Relaxed surfaces of MgSiAl2P4 (I-42m)

Miller indices refer to the conventional cell with roughly a = 5.6 Å, c = 10.7 Å. A slab's termination, or an adsorbate's site, needn't be the most stable one. Unless it was free, the lattice is the bulk crystal's, which may come from another functional.

A (102) slab with H added as an adsorbate (8 Al, 1 H, 4 Mg, 16 P and 4 Si atoms, net moment 1 μB), relaxed in r2SCAN with the first 16 atoms held:
33
Lattice="5.5789 0 0 0 15.4201 0 0 0 20.2688" pbc="T T F"
P 1.685 7.509 5.675
P 1.201 3.753 5.768
P 1.484 11.144 5.916
P 1.253 14.971 5.875
Mg 2.532 1.697 6.265
Al 2.536 5.438 6.47
Si 2.532 9.296 6.511
Al 2.518 13.177 6.546
Mg 0.112 7.327 7.696
Al 0.053 11.232 7.813
Si 0.14 15.079 7.791
P 4.422 1.508 7.93
Al 0.211 3.487 7.865
P 4.383 13.219 7.934
P 4.187 9.356 7.954
P 4.219 5.316 8.087
P 1.44 15.085 9.676
P 1.626 3.466 9.84
P 1.577 7.184 9.849
P 1.368 11.007 9.807
Al 3.001 1.502 9.896
Si 2.918 5.328 9.975
Al 2.864 9.175 9.966
Mg 2.86 13.02 10.005
Al 5.296 7.21 11.263
Al 5.372 15.108 11.305
Mg 5.315 3.314 11.503
Si 0.093 10.883 11.62
P 4.66 12.904 11.834
P 4.014 5.413 11.902
P 4.24 9.2 11.895
P 3.959 1.267 12.032
H 4.03 12.907 13.097

A (102) slab with H added as an adsorbate (8 Al, 1 H, 4 Mg, 16 P and 4 Si atoms, net moment 1 μB), relaxed in r2SCAN with the first 16 atoms held:
33
Lattice="5.5789 0 0 0 15.4201 0 0 0 20.2688" pbc="T T F"
P 1.685 7.509 5.675
P 1.201 3.753 5.768
P 1.484 11.144 5.916
P 1.253 14.971 5.875
Mg 2.532 1.697 6.265
Al 2.536 5.438 6.47
Si 2.532 9.296 6.511
Al 2.518 13.177 6.546
Mg 0.112 7.327 7.696
Al 0.053 11.232 7.813
Si 0.14 15.079 7.791
P 4.422 1.508 7.93
Al 0.211 3.487 7.865
P 4.383 13.219 7.934
P 4.187 9.356 7.954
P 4.219 5.316 8.087
P 1.42 15.072 9.685
P 1.637 3.468 9.841
P 1.544 7.191 9.838
P 1.384 11.005 9.827
Al 2.999 1.47 9.896
Si 2.867 5.369 9.909
Al 2.875 9.133 9.966
Mg 2.885 13.034 10.073
Si 5.305 11.073 11.281
Al 5.301 14.907 11.289
Mg 5.381 3.08 11.529
P 4.343 5.391 11.59
Al 0.12 7.375 11.772
P 4.24 9.271 11.887
P 3.942 1.156 12.014
P 4.456 12.874 12.095
H 0.948 7.219 13.117

A (102) slab (8 Al, 4 Mg, 16 P and 4 Si atoms), relaxed in r2SCAN with the first 16 atoms held:
32
Lattice="5.5789 0 0 0 15.4201 0 0 0 20.2688" pbc="T T F"
P 1.685 7.509 5.675
P 1.201 3.753 5.768
P 1.484 11.144 5.916
P 1.253 14.971 5.875
Mg 2.532 1.697 6.265
Al 2.536 5.438 6.47
Si 2.532 9.296 6.511
Al 2.518 13.177 6.546
Mg 0.112 7.327 7.696
Al 0.053 11.232 7.813
Si 0.14 15.079 7.791
P 4.422 1.508 7.93
Al 0.211 3.487 7.865
P 4.383 13.219 7.934
P 4.187 9.356 7.954
P 4.219 5.316 8.087
P 1.429 15.071 9.682
P 1.632 3.458 9.84
P 1.594 7.167 9.836
P 1.396 11.03 9.816
Al 3.001 1.48 9.905
Si 2.931 5.307 9.978
Al 2.843 9.155 9.956
Mg 2.902 13.059 10.073
Al 5.308 7.21 11.222
Si 5.322 11.09 11.26
Al 5.327 14.946 11.301
Mg 5.322 3.271 11.506
P 4.042 5.417 11.895
P 4.271 9.242 11.854
P 3.993 1.214 12.002
P 4.475 12.876 12.096

A (102) slab (8 Al, 4 Mg, 16 P and 4 Si atoms), relaxed in HSE06+D4 with the first 16 atoms held:
32
Lattice="5.5789 0 0 0 15.4201 0 0 0 20.2688" pbc="T T F"
P 1.685 7.509 5.675
P 1.201 3.753 5.768
P 1.484 11.144 5.916
P 1.253 14.971 5.875
Mg 2.532 1.697 6.265
Al 2.536 5.438 6.47
Si 2.532 9.296 6.511
Al 2.518 13.177 6.546
Mg 0.112 7.327 7.696
Al 0.053 11.232 7.813
Si 0.14 15.079 7.791
P 4.422 1.508 7.93
Al 0.211 3.487 7.865
P 4.383 13.219 7.934
P 4.187 9.356 7.954
P 4.219 5.316 8.087
P 1.435 15.06 9.651
P 1.633 3.449 9.817
P 1.599 7.151 9.794
P 1.409 11.012 9.78
Al 2.99 1.471 9.87
Si 2.922 5.295 9.947
Al 2.835 9.135 9.922
Mg 2.883 13.049 10.035
Al 5.299 7.191 11.15
Si 5.32 11.068 11.192
Al 5.312 14.925 11.232
Mg 5.3 3.248 11.443
P 4.042 5.403 11.849
P 4.277 9.223 11.793
P 3.983 1.187 11.95
P 4.478 12.851 12.027

A (102) slab with H added as an adsorbate (8 Al, 1 H, 4 Mg, 16 P and 4 Si atoms, net moment 1 μB), relaxed in HSE06+D4 with the first 16 atoms held:
33
Lattice="5.5789 0 0 0 15.4201 0 0 0 20.2688" pbc="T T F"
P 1.685 7.509 5.675
P 1.201 3.753 5.768
P 1.484 11.144 5.916
P 1.253 14.971 5.875
Mg 2.532 1.697 6.265
Al 2.536 5.438 6.47
Si 2.532 9.296 6.511
Al 2.518 13.177 6.546
Mg 0.112 7.327 7.696
Al 0.053 11.232 7.813
Si 0.14 15.079 7.791
P 4.422 1.508 7.93
Al 0.211 3.487 7.865
P 4.383 13.219 7.934
P 4.187 9.356 7.954
P 4.219 5.316 8.087
P 1.45 15.014 9.647
Al 2.913 1.471 9.769
P 1.635 3.467 9.815
P 1.564 7.162 9.787
P 1.378 10.996 9.771
Si 2.909 5.341 9.932
Al 2.85 9.154 9.955
Mg 2.923 12.963 10.05
Si 5.228 11.036 11.129
Al 5.276 7.248 11.173
Al 5.35 14.665 11.2
Mg 5.361 3.527 11.451
P 4.282 1.259 11.7
P 3.957 5.481 11.878
P 4.248 9.194 11.859
P 4.439 12.826 12.126
H 3.376 1.061 12.768
